Relaxed structures: Pm-3m ScPt3(111) on Fm-3m Xe(111)

4 cells of ScPt3(111) on 7 of Xe(111), with [1-10] along [2-31]; the film is strained by +1.9% and +1.9% in the plane and −1.2% along its normal. The learned potential PET-MAD placed the film on the substrate, for up to three pairs of terminations. DFT then relaxed up to 6 Å on each side of the interface, with the rest of the substrate held and the rest of the film rigid, and the same atoms of each slab alone.

The interface (72 Pt, 24 Sc and 42 Xe atoms), relaxed in r2SCAN+rVV10:
138
Lattice="-2.1641 11.2449 0 -8.6563 -7.4966 0 0 0 46.08" pbc="T T F"
Xe -8.665 -2.508 6.767
Xe -4.337 -2.508 6.767
Xe -6.501 1.241 6.767
Xe -2.173 1.241 6.767
Xe -8.665 4.989 6.767
Xe -4.337 4.989 6.767
Xe -2.173 8.737 6.767
Xe -8.668 -4.999 10.38
Xe -6.504 -1.25 10.38
Xe -2.176 -1.25 10.38
Xe -8.668 2.498 10.38
Xe -4.34 2.498 10.38
Xe -6.504 6.246 10.38
Xe -2.176 6.246 10.38
Xe -6.492 -3.748 13.99
Xe -8.656 0 13.99
Xe -4.328 0 13.99
Xe 0 0 13.99
Xe -6.492 3.748 13.99
Xe -2.164 3.748 13.99
Xe -4.328 7.497 13.99
Xe -8.656 -2.499 17.524
Xe -4.328 -2.499 17.524
Xe -6.492 1.249 17.524
Xe -2.164 1.249 17.524
Xe -8.656 4.998 17.524
Xe -4.328 4.998 17.524
Xe -2.164 8.746 17.524
Xe -2.173 6.245 21.04
Xe -8.642 -5.001 21.109
Xe -6.478 -1.249 21.09
Xe -2.178 -1.245 21.129
Xe -8.672 2.498 21.098
Xe -4.345 2.493 21.106
Xe -6.496 6.229 21.096
Xe -8.714 -0.058 24.546
Xe -2.146 3.747 24.535
Xe -4.306 7.448 24.608
Xe -6.372 -3.716 24.668
Xe -4.323 0.039 24.697
Xe -0.067 0.03 24.679
Xe -6.545 3.651 24.686
Sc -4.284 0.228 28.018
Pt -8.05 -6.318 28.072
Pt -5.905 -4.483 28.07
Sc -8.607 -3.522 28.056
Pt -3.723 -2.572 28.078
Pt -6.464 -1.623 28.079
Pt -9.134 -0.709 28.067
Pt -1.59 -0.747 28.08
Pt -6.993 1.14 28.079
Sc -9.691 2.111 28.057
Pt -2.128 2.113 28.075
Pt -4.794 3.046 28.076
Pt -7.539 3.993 28.071
Pt -2.674 4.889 28.074
Sc -5.363 5.848 28.056
Pt -3.2 7.747 28.07
Pt -6.995 -3.218 30.303
Pt -4.826 -1.342 30.302
Sc -7.531 -0.407 30.261
Pt -2.669 0.532 30.299
Pt -5.361 1.463 30.3
Pt -8.074 2.407 30.302
Pt -0.498 2.402 30.302
Sc -3.204 3.34 30.26
Pt -5.907 4.279 30.304
Sc -8.612 5.215 30.255
Pt -1.032 5.213 30.299
Pt -3.75 6.153 30.301
Pt -6.447 7.088 30.302
Pt -1.579 8.029 30.299
Sc -4.284 8.964 30.262
Pt -2.115 10.836 30.304
Pt -7.534 -4.79 32.545
Sc -5.37 -2.916 32.545
Pt -8.075 -1.979 32.545
Pt -3.206 -1.042 32.545
Pt -5.911 -0.105 32.545
Pt -8.616 0.833 32.545
Sc -1.042 0.833 32.545
Pt -3.747 1.77 32.545
Sc -6.452 2.707 32.545
Pt -9.157 3.644 32.545
Pt -1.583 3.644 32.545
Pt -4.288 4.581 32.545
Pt -6.993 5.518 32.545
Sc -2.124 6.455 32.545
Pt -4.829 7.392 32.545
Pt -2.665 9.266 32.545
Pt -8.075 -6.352 34.812
Pt -5.911 -4.478 34.812
Sc -8.616 -3.54 34.812
Pt -3.747 -2.603 34.812
Pt -6.452 -1.666 34.812
Pt -9.157 -0.729 34.812
Pt -1.583 -0.729 34.812
Sc -4.288 0.208 34.812
Pt -6.993 1.145 34.812
Sc -9.698 2.082 34.812
Pt -2.124 2.082 34.812
Pt -4.829 3.019 34.812
Pt -7.534 3.956 34.812
Pt -2.665 4.893 34.812
Sc -5.37 5.83 34.812
Pt -3.206 7.704 34.812
Pt -6.989 -3.225 37.054
Pt -4.831 -1.356 37.056
Sc -7.535 -0.415 37.087
Pt -2.661 0.523 37.054
Pt -5.374 1.463 37.056
Pt -8.071 2.398 37.054
Pt -0.503 2.393 37.056
Sc -3.207 3.333 37.087
Pt -5.913 4.267 37.056
Sc -8.617 5.208 37.087
Pt -1.046 5.211 37.056
Pt -3.743 6.146 37.054
Pt -6.456 7.085 37.056
Pt -1.585 8.015 37.056
Sc -4.289 8.956 37.087
Pt -2.128 10.833 37.056
Pt -7.509 -4.821 39.296
Sc -5.376 -2.91 39.314
Pt -8.064 -1.935 39.294
Pt -3.18 -1.072 39.296
Pt -5.955 -0.109 39.295
Pt -8.591 0.802 39.296
Sc -1.048 0.838 39.314
Pt -3.736 1.813 39.294
Sc -6.458 2.713 39.314
Pt -1.627 3.639 39.295
Pt -9.146 3.688 39.294
Pt -4.263 4.55 39.296
Pt -7.037 5.513 39.295
Sc -2.13 6.461 39.314
Pt -4.818 7.436 39.294
Pt -2.709 9.262 39.295

The strained slab of Pm-3m ScPt3(111) alone (72 Pt and 24 Sc atoms), relaxed in r2SCAN+rVV10:
96
Lattice="-2.1641 11.2449 0 -8.6563 -7.4966 0 0 0 25.6" pbc="T T F"
Pt -8.038 -6.313 7.202
Pt -5.911 -4.482 7.204
Sc -8.604 -3.509 7.154
Pt -3.71 -2.564 7.202
Pt -6.455 -1.613 7.202
Pt -9.12 -0.691 7.202
Pt -1.583 -0.734 7.204
Sc -4.276 0.239 7.154
Pt -6.993 1.14 7.204
Sc -9.686 2.113 7.154
Pt -2.126 2.135 7.202
Pt -4.792 3.058 7.202
Pt -7.537 4.009 7.202
Pt -2.665 4.889 7.204
Sc -5.357 5.861 7.154
Pt -3.208 7.758 7.202
Pt -6.991 -3.206 9.425
Pt -4.821 -1.332 9.427
Sc -7.526 -0.396 9.384
Pt -2.663 0.542 9.425
Pt -5.356 1.475 9.425
Pt -8.073 2.416 9.425
Pt -0.492 2.416 9.427
Sc -3.198 3.352 9.384
Pt -5.902 4.29 9.427
Sc -8.608 5.226 9.384
Pt -1.028 5.223 9.425
Pt -3.745 6.165 9.425
Pt -6.438 7.097 9.425
Pt -1.574 8.039 9.427
Sc -4.28 8.974 9.384
Pt -2.11 10.846 9.425
Pt -7.528 -4.775 11.668
Sc -5.364 -2.901 11.668
Pt -8.069 -1.964 11.668
Pt -3.2 -1.027 11.668
Pt -5.905 -0.09 11.668
Pt -8.61 0.847 11.668
Sc -1.036 0.847 11.668
Pt -3.741 1.784 11.668
Sc -6.446 2.721 11.668
Pt -9.151 3.658 11.668
Pt -1.577 3.658 11.668
Pt -4.282 4.596 11.668
Pt -6.987 5.533 11.668
Sc -2.118 6.47 11.668
Pt -4.823 7.407 11.668
Pt -2.659 9.281 11.668
Pt -8.069 -6.337 13.934
Pt -5.905 -4.463 13.934
Sc -8.61 -3.526 13.934
Pt -3.741 -2.589 13.934
Pt -6.446 -1.652 13.934
Pt -9.151 -0.715 13.934
Pt -1.577 -0.715 13.934
Sc -4.282 0.223 13.934
Pt -6.987 1.16 13.934
Sc -9.692 2.097 13.934
Pt -2.118 2.097 13.934
Pt -4.823 3.034 13.934
Pt -7.528 3.971 13.934
Pt -2.659 4.908 13.934
Sc -5.364 5.845 13.934
Pt -3.2 7.719 13.934
Pt -6.983 -3.21 16.177
Pt -4.825 -1.341 16.178
Sc -7.529 -0.4 16.209
Pt -2.655 0.538 16.177
Pt -5.368 1.477 16.178
Pt -8.065 2.412 16.177
Pt -0.497 2.407 16.178
Sc -3.201 3.348 16.209
Pt -5.907 4.282 16.178
Sc -8.611 5.222 16.209
Pt -1.04 5.226 16.178
Pt -3.737 6.161 16.177
Pt -6.45 7.1 16.178
Pt -1.579 8.03 16.178
Sc -4.283 8.971 16.209
Pt -2.122 10.848 16.178
Pt -7.503 -4.806 18.418
Sc -5.37 -2.895 18.436
Pt -8.058 -1.92 18.416
Pt -3.175 -1.058 18.418
Pt -5.949 -0.094 18.417
Pt -8.585 0.816 18.418
Sc -1.042 0.853 18.436
Pt -3.73 1.828 18.416
Sc -6.452 2.727 18.436
Pt -9.14 3.702 18.416
Pt -1.621 3.654 18.417
Pt -4.257 4.565 18.418
Pt -7.031 5.528 18.417
Sc -2.124 6.476 18.436
Pt -4.812 7.45 18.416
Pt -2.703 9.276 18.417
